Relaxed structures: Fm-3m Pt(100) on R3m Ga3PO7(11-20)

12 cells of Pt(100) on 3 of Ga3PO7(11-20), with [03-1] along [1-102]; the film is strained by +2.8% and −3.7% in the plane and +1.1% along its normal. The learned potential PET-MAD placed the film on the substrate, for up to three pairs of terminations. DFT then relaxed up to 6 Å on each side of the interface, with the rest of the substrate held and the rest of the film rigid, and the same atoms of each slab alone.

The interface (Ga45O105P15Pt72), relaxed in r2SCAN+rVV10:
237
Lattice="-2.1013 6.041 0 -13.1339 -6.041 0 0 0 44.8" pbc="T T F"
O -14.968 -0.449 7.099
O -9.889 -0.449 7.099
O -4.811 -0.449 7.099
O -10.605 -3.869 7.419
O -7.628 2.172 7.419
O -2.55 2.172 7.419
Ga -11.156 0.81 7.575
Ga -6.077 0.81 7.575
Ga -0.999 0.81 7.575
O -12.556 -2.268 7.866
O -7.477 -2.268 7.866
O -4.5 3.773 7.866
P -11.701 -3.423 8.428
Ga -13.734 -0.84 8.428
Ga -8.656 -0.84 8.428
Ga -3.578 -0.84 8.428
P -8.724 2.618 8.428
P -3.646 2.618 8.428
O -12.787 -4.534 8.721
O -9.809 1.507 8.721
O -4.731 1.507 8.721
O -12.173 0.136 8.941
O -7.094 0.136 8.941
O -2.016 0.136 8.941
O -11.125 -3.177 9.822
O -8.148 2.864 9.822
O -3.069 2.864 9.822
O -14.671 -0.974 10.111
O -9.592 -0.974 10.111
O -4.514 -0.974 10.111
Ga -10.917 0.369 10.333
Ga -5.839 0.369 10.333
Ga -0.761 0.369 10.333
Ga -9.915 -2.581 11.099
Ga -6.938 3.46 11.099
Ga -1.86 3.46 11.099
O -13.759 -4.021 11.193
O -10.782 2.02 11.193
O -5.703 2.02 11.193
O -12.058 -0.543 11.46
O -6.979 -0.543 11.46
O -1.901 -0.543 11.46
Ga -12.589 -3.8 12.665
O -10.968 -2.884 12.665
O -13.658 -1.952 12.665
O -8.58 -1.952 12.665
P -12.962 -0.539 12.665
P -7.884 -0.539 12.665
P -2.805 -0.539 12.665
O -14.093 0.465 12.665
O -9.015 0.465 12.665
O -3.936 0.465 12.665
Ga -9.611 2.241 12.665
Ga -4.533 2.241 12.665
O -7.991 3.157 12.665
O -2.912 3.157 12.665
O -5.603 4.089 12.665
O -12.13 -0.502 13.929
O -7.052 -0.502 13.929
O -1.974 -0.502 13.929
O -13.719 -4.032 14.163
Ga -9.9 -2.622 14.204
O -10.741 2.01 14.163
O -5.663 2.01 14.163
Ga -6.923 3.419 14.204
Ga -1.845 3.419 14.204
O -14.769 -1.011 15.112
O -9.691 -1.011 15.112
O -4.612 -1.011 15.112
Ga -10.951 0.398 15.072
Ga -5.872 0.398 15.072
Ga -0.794 0.398 15.072
O -11.08 -3.523 15.347
O -8.103 2.518 15.347
O -3.024 2.518 15.347
O -12.607 -4.973 16.61
P -11.911 -3.56 16.61
O -13.043 -2.555 16.61
O -7.964 -2.555 16.61
Ga -13.639 -0.78 16.61
Ga -8.561 -0.78 16.61
Ga -3.482 -0.78 16.61
O -12.018 0.136 16.61
O -6.94 0.136 16.61
O -1.862 0.136 16.61
O -9.63 1.068 16.61
O -4.552 1.068 16.61
P -8.934 2.481 16.61
P -3.856 2.481 16.61
O -4.987 3.486 16.61
O -11.08 -3.523 17.874
O -8.103 2.518 17.874
O -3.024 2.518 17.874
O -14.769 -1.011 18.108
O -9.691 -1.011 18.108
O -4.612 -1.011 18.108
Ga -10.951 0.398 18.148
Ga -5.872 0.398 18.148
Ga -0.794 0.398 18.148
Ga -9.9 -2.622 19.017
Ga -6.923 3.419 19.017
Ga -1.845 3.419 19.017
O -13.719 -4.032 19.057
O -10.741 2.01 19.057
O -5.663 2.01 19.057
O -12.13 -0.502 19.292
O -7.052 -0.502 19.292
O -1.974 -0.502 19.292
Ga -12.589 -3.8 20.555
O -10.968 -2.884 20.555
O -13.658 -1.952 20.555
O -8.58 -1.952 20.555
P -12.962 -0.539 20.555
P -7.884 -0.539 20.555
P -2.805 -0.539 20.555
O -14.093 0.465 20.555
O -9.015 0.465 20.555
O -3.936 0.465 20.555
Ga -9.611 2.241 20.555
Ga -4.533 2.241 20.555
O -7.991 3.157 20.555
O -2.912 3.157 20.555
O -5.603 4.089 20.555
O -12.12 -0.495 21.825
O -7.06 -0.534 21.821
O -1.992 -0.507 21.835
O -13.733 -4.005 22.012
O -5.669 1.972 22.012
Ga -9.91 -2.659 22.109
O -10.754 1.982 22.06
Ga -6.938 3.363 22.105
Ga -1.833 3.478 22.095
Ga -5.837 0.352 22.881
Ga -0.862 0.481 22.924
O -4.591 -1.049 22.954
O -14.849 -0.904 22.988
Ga -10.907 0.372 23.008
O -9.699 -1.091 23.096
O -11.183 -3.48 23.208
O -8.13 2.44 23.202
O -2.843 2.434 23.294
O -4.942 3.433 24.216
O -13.283 -2.477 24.29
Ga -3.377 -0.866 24.381
O -6.857 -0.004 24.417
O -4.535 1.035 24.415
P -12.019 -3.313 24.468
Ga -8.507 -0.854 24.549
Ga -13.776 -0.71 24.495
O -1.817 0.119 24.496
O -12.125 0.159 24.48
O -9.615 0.955 24.515
P -8.91 2.368 24.516
P -3.829 2.447 24.451
O -12.631 -4.772 24.637
O -7.949 -2.668 24.577
O -11.17 -2.8 25.622
O -7.896 2.44 25.657
Ga -5.696 0.233 25.83
O -3.135 2.575 25.798
O -4.378 -1.096 25.904
Ga -0.837 0.681 26.009
O -14.71 -0.715 26.159
Ga -11.588 0.527 26.192
O -8.753 -0.843 26.41
Pt -11.656 -1.882 27.563
Pt -13.522 0.225 27.745
Pt -4.155 2.178 27.651
Pt -7.977 2.302 27.702
Pt -9.793 0.278 27.769
Pt -6.012 4.213 27.765
Pt -13.46 -3.828 27.892
Pt -9.627 -3.714 27.881
Pt -7.734 -1.808 27.856
Pt -2.261 4.138 27.875
Pt -2.199 0.236 28.004
Pt -6.112 0.358 28.096
Pt -11.694 0.241 29.732
Pt -11.54 -3.777 29.814
Pt -13.444 -1.78 29.789
Pt -9.762 -1.723 29.801
Pt -5.928 -1.699 29.827
Pt -0.206 0.235 29.846
Pt -9.847 2.322 29.811
Pt -6.05 2.425 29.774
Pt -2.26 2.358 29.849
Pt -4.207 4.337 29.847
Pt -7.984 0.355 29.886
Pt -4.099 0.358 29.867
Pt -13.444 -3.724 31.8
Pt -9.662 -3.713 31.786
Pt -11.625 -1.703 31.792
Pt -7.847 -1.669 31.793
Pt -4.034 -1.643 31.797
Pt -13.568 0.301 31.791
Pt -9.838 0.339 31.799
Pt -6.009 0.367 31.801
Pt -2.183 0.362 31.799
Pt -7.962 2.369 31.797
Pt -4.17 2.381 31.806
Pt -2.286 4.357 31.802
Pt -11.573 -3.681 33.767
Pt -13.543 -1.667 33.767
Pt -9.734 -1.667 33.767
Pt -5.925 -1.667 33.767
Pt -11.704 0.347 33.767
Pt -7.895 0.347 33.767
Pt -4.086 0.347 33.767
Pt -0.277 0.347 33.767
Pt -9.865 2.36 33.767
Pt -6.056 2.36 33.767
Pt -2.248 2.36 33.767
Pt -4.218 4.374 33.767
Pt -13.476 -3.684 35.745
Pt -9.667 -3.684 35.745
Pt -11.637 -1.67 35.745
Pt -7.828 -1.67 35.745
Pt -4.019 -1.67 35.745
Pt -13.607 0.344 35.745
Pt -9.798 0.344 35.745
Pt -5.99 0.344 35.745
Pt -2.181 0.344 35.745
Pt -7.96 2.357 35.745
Pt -4.151 2.357 35.745
Pt -2.312 4.371 35.745
Pt -11.571 -3.684 37.676
Pt -13.541 -1.67 37.676
Pt -9.732 -1.67 37.676
Pt -5.924 -1.67 37.676
Pt -11.702 0.343 37.676
Pt -7.894 0.343 37.676
Pt -4.085 0.343 37.676
Pt -0.276 0.343 37.676
Pt -9.864 2.357 37.676
Pt -6.055 2.357 37.676
Pt -2.246 2.357 37.676
Pt -4.216 4.371 37.676

The strained slab of Fm-3m Pt(100) alone (Pt72), relaxed in r2SCAN+rVV10:
72
Lattice="-2.1013 6.041 0 -13.1339 -6.041 0 0 0 23.04" pbc="T T F"
Pt -13.484 -3.722 6.642
Pt -9.676 -3.721 6.642
Pt -11.646 -1.708 6.642
Pt -7.837 -1.708 6.642
Pt -4.027 -1.708 6.642
Pt -13.616 0.306 6.642
Pt -9.807 0.306 6.642
Pt -5.998 0.305 6.642
Pt -2.189 0.306 6.642
Pt -7.968 2.32 6.642
Pt -4.159 2.32 6.642
Pt -2.321 4.334 6.642
Pt -11.58 -3.722 8.57
Pt -13.55 -1.708 8.569
Pt -9.741 -1.708 8.569
Pt -5.932 -1.709 8.569
Pt -11.711 0.305 8.569
Pt -7.902 0.305 8.569
Pt -4.093 0.305 8.569
Pt -0.285 0.305 8.57
Pt -9.872 2.319 8.569
Pt -6.063 2.318 8.57
Pt -2.255 2.319 8.569
Pt -4.225 4.332 8.57
Pt -13.485 -3.723 10.531
Pt -9.676 -3.723 10.531
Pt -11.646 -1.709 10.531
Pt -7.837 -1.71 10.531
Pt -4.028 -1.71 10.531
Pt -13.616 0.304 10.531
Pt -9.807 0.304 10.531
Pt -5.998 0.304 10.531
Pt -2.189 0.304 10.531
Pt -7.968 2.318 10.531
Pt -4.159 2.317 10.531
Pt -2.321 4.331 10.531
Pt -11.58 -3.724 12.506
Pt -13.55 -1.711 12.506
Pt -9.741 -1.711 12.506
Pt -5.933 -1.711 12.506
Pt -11.711 0.303 12.506
Pt -7.903 0.303 12.506
Pt -4.094 0.303 12.506
Pt -0.285 0.303 12.506
Pt -9.873 2.317 12.506
Pt -6.064 2.317 12.506
Pt -2.255 2.317 12.506
Pt -4.225 4.33 12.506
Pt -13.484 -3.727 14.485
Pt -9.675 -3.727 14.485
Pt -11.645 -1.714 14.485
Pt -7.836 -1.714 14.485
Pt -4.027 -1.714 14.485
Pt -13.615 0.3 14.485
Pt -9.806 0.3 14.485
Pt -5.997 0.3 14.485
Pt -2.188 0.3 14.485
Pt -7.967 2.314 14.485
Pt -4.158 2.314 14.485
Pt -2.32 4.327 14.485
Pt -11.579 -3.728 16.416
Pt -13.549 -1.714 16.416
Pt -9.74 -1.714 16.416
Pt -5.931 -1.714 16.416
Pt -11.71 0.3 16.416
Pt -7.901 0.3 16.416
Pt -4.092 0.3 16.416
Pt -0.284 0.3 16.416
Pt -9.871 2.313 16.416
Pt -6.062 2.313 16.416
Pt -2.254 2.313 16.416
Pt -4.224 4.327 16.416

The interface (Ga45O105P15Pt72), relaxed in r2SCAN+rVV10:
237
Lattice="-2.1013 6.041 0 -13.1339 -6.041 0 0 0 44.8" pbc="T T F"
O -14.271 -0.883 6.931
O -9.192 -0.883 6.931
O -4.114 -0.883 6.931
O -11.296 -3.358 7.275
Ga -9.787 -2.437 7.336
O -8.319 2.683 7.275
O -3.241 2.683 7.275
Ga -6.81 3.604 7.336
Ga -1.731 3.605 7.336
O -13.408 -2.74 8.525
O -8.33 -2.74 8.525
O -5.353 3.301 8.525
P -12.08 -3.528 8.626
Ga -13.554 -0.499 8.627
Ga -8.475 -0.499 8.627
Ga -3.397 -0.499 8.627
P -9.103 2.513 8.626
P -4.025 2.513 8.626
O -11.92 0.133 8.652
O -6.841 0.133 8.652
O -1.763 0.133 8.652
O -12.513 -4.962 8.752
O -9.536 1.079 8.752
O -4.458 1.079 8.752
O -11.225 -3.065 9.768
O -8.248 2.976 9.768
O -3.169 2.976 9.768
O -14.673 -0.989 10.118
O -9.595 -0.989 10.118
O -4.516 -0.989 10.118
Ga -10.938 0.363 10.142
Ga -5.859 0.363 10.142
Ga -0.781 0.363 10.142
O -13.751 -4.024 11.075
Ga -9.881 -2.57 11.053
O -10.774 2.017 11.075
O -5.696 2.017 11.075
Ga -6.904 3.471 11.053
Ga -1.825 3.471 11.053
O -12.089 -0.51 11.348
O -7.01 -0.51 11.348
O -1.932 -0.51 11.348
Ga -12.589 -3.8 12.577
O -10.968 -2.884 12.577
O -13.658 -1.952 12.577
O -8.58 -1.952 12.577
P -12.962 -0.539 12.577
P -7.884 -0.539 12.577
P -2.805 -0.539 12.577
O -14.093 0.465 12.577
O -9.015 0.465 12.577
O -3.936 0.465 12.577
Ga -9.611 2.241 12.577
Ga -4.533 2.241 12.577
O -7.991 3.157 12.577
O -2.912 3.157 12.577
O -5.603 4.089 12.577
O -12.13 -0.502 13.841
O -7.052 -0.502 13.841
O -1.974 -0.502 13.841
O -13.719 -4.032 14.075
Ga -9.9 -2.622 14.115
O -10.741 2.01 14.075
O -5.663 2.01 14.075
Ga -6.923 3.419 14.115
Ga -1.845 3.419 14.115
O -14.769 -1.011 15.024
O -9.691 -1.011 15.024
O -4.612 -1.011 15.024
Ga -10.951 0.398 14.984
Ga -5.872 0.398 14.984
Ga -0.794 0.398 14.984
O -11.08 -3.523 15.259
O -8.103 2.518 15.259
O -3.024 2.518 15.259
O -12.607 -4.973 16.522
P -11.911 -3.56 16.522
O -13.043 -2.555 16.522
O -7.964 -2.555 16.522
Ga -13.639 -0.78 16.522
Ga -8.561 -0.78 16.522
Ga -3.482 -0.78 16.522
O -12.018 0.136 16.522
O -6.94 0.136 16.522
O -1.862 0.136 16.522
O -9.63 1.068 16.522
O -4.552 1.068 16.522
P -8.934 2.481 16.522
P -3.856 2.481 16.522
O -4.987 3.486 16.522
O -11.08 -3.523 17.786
O -8.103 2.518 17.786
O -3.024 2.518 17.786
O -14.769 -1.011 18.02
O -9.691 -1.011 18.02
O -4.612 -1.011 18.02
Ga -10.951 0.398 18.06
Ga -5.872 0.398 18.06
Ga -0.794 0.398 18.06
Ga -9.9 -2.622 18.929
Ga -6.923 3.419 18.929
Ga -1.845 3.419 18.929
O -13.719 -4.032 18.969
O -10.741 2.01 18.969
O -5.663 2.01 18.969
O -12.13 -0.502 19.204
O -7.052 -0.502 19.204
O -1.974 -0.502 19.204
Ga -12.589 -3.8 20.467
O -10.968 -2.884 20.467
O -13.658 -1.952 20.467
O -8.58 -1.952 20.467
P -12.962 -0.539 20.467
P -7.884 -0.539 20.467
P -2.805 -0.539 20.467
O -14.093 0.465 20.467
O -9.015 0.465 20.467
O -3.936 0.465 20.467
Ga -9.611 2.241 20.467
Ga -4.533 2.241 20.467
O -7.991 3.157 20.467
O -2.912 3.157 20.467
O -5.603 4.089 20.467
O -12.116 -0.517 21.72
O -7.027 -0.514 21.711
O -1.958 -0.512 21.726
O -13.743 -4.056 21.947
Ga -9.87 -2.591 21.981
O -10.765 1.993 21.973
O -5.738 2.006 21.979
Ga -1.835 3.418 21.982
Ga -6.918 3.486 21.995
Ga -10.98 0.382 22.932
Ga -0.753 0.37 22.89
O -11.177 -3.468 23.025
O -14.745 -1.054 22.957
O -9.686 -1.016 22.96
O -4.595 -0.953 22.974
Ga -5.965 0.398 22.973
O -8.339 2.781 23.025
O -3.302 2.799 22.996
P -11.922 -3.661 24.308
O -13.262 -2.848 24.339
Ga -3.391 -0.395 24.317
O -1.834 0.46 24.338
P -8.995 2.527 24.349
P -3.969 2.576 24.32
Ga -13.54 -0.719 24.377
O -11.962 0.097 24.424
O -4.556 1.169 24.422
O -12.441 -5.084 24.465
O -8.23 -2.701 24.537
Ga -8.594 -0.618 24.453
O -6.948 0.049 24.455
O -9.517 1.097 24.47
O -5.229 3.494 24.492
O -11.126 -3.188 25.53
O -8.078 2.92 25.511
O -3.037 2.907 25.487
Ga -1.218 2.728 25.881
O -14.134 -1.394 26.049
Ga -6.411 3.493 25.996
Ga -9.349 -3.048 26.092
O -9.406 -1.159 26.112
O -3.81 -0.737 26.172
Pt -2.497 -0.821 27.837
Pt -14.058 -0.572 27.83
Pt -10.264 -0.573 27.82
Pt -0.762 1.295 27.815
Pt -12.138 1.274 27.939
Pt -11.996 -2.8 27.989
Pt -6.272 -0.972 28.143
Pt -4.504 1.103 28.102
Pt -2.713 3.189 28.102
Pt -7.984 -3.042 28.157
Pt -8.174 1.057 28.156
Pt -6.373 3.013 28.29
Pt -2.779 5.224 29.846
Pt -11.925 -4.926 29.905
Pt -12.062 -0.861 29.86
Pt -13.87 -2.852 29.953
Pt -10.098 -2.892 29.95
Pt -8.236 -0.981 29.992
Pt -4.333 -0.943 30.045
Pt -10.185 1.034 30.032
Pt -2.542 1.123 29.994
Pt -6.328 1.003 30.133
Pt -8.318 3.065 30.133
Pt -4.467 3.093 30.113
Pt -11.976 -2.96 31.93
Pt -10.15 -0.98 31.942
Pt -13.931 -0.924 31.913
Pt -12.111 1.043 31.942
Pt -0.627 1.059 31.945
Pt -8.193 -2.995 31.972
Pt -6.292 -1.01 32.018
Pt -2.436 -0.947 31.97
Pt -8.274 1.018 32.005
Pt -4.415 1.031 32.017
Pt -6.387 3.05 32.022
Pt -2.557 3.083 31.985
Pt -11.869 -5.019 33.946
Pt -13.839 -3.005 33.946
Pt -10.03 -3.005 33.946
Pt -12 -0.992 33.946
Pt -8.192 -0.992 33.946
Pt -4.383 -0.992 33.946
Pt -10.162 1.022 33.946
Pt -6.353 1.022 33.946
Pt -2.544 1.022 33.946
Pt -8.323 3.036 33.946
Pt -4.514 3.036 33.946
Pt -2.675 5.049 33.946
Pt -11.934 -3.008 35.925
Pt -8.125 -3.008 35.925
Pt -13.904 -0.995 35.925
Pt -10.095 -0.995 35.925
Pt -6.286 -0.995 35.925
Pt -2.477 -0.995 35.925
Pt -12.065 1.019 35.925
Pt -8.256 1.019 35.925
Pt -4.447 1.019 35.925
Pt -0.638 1.019 35.925
Pt -6.417 3.033 35.925
Pt -2.609 3.033 35.925
Pt -11.868 -5.022 37.856
Pt -13.838 -3.009 37.856
Pt -10.029 -3.009 37.856
Pt -11.999 -0.995 37.856
Pt -8.19 -0.995 37.856
Pt -4.381 -0.995 37.856
Pt -10.16 1.019 37.856
Pt -6.351 1.019 37.856
Pt -2.542 1.019 37.856
Pt -8.321 3.032 37.856
Pt -4.513 3.032 37.856
Pt -2.674 5.046 37.856
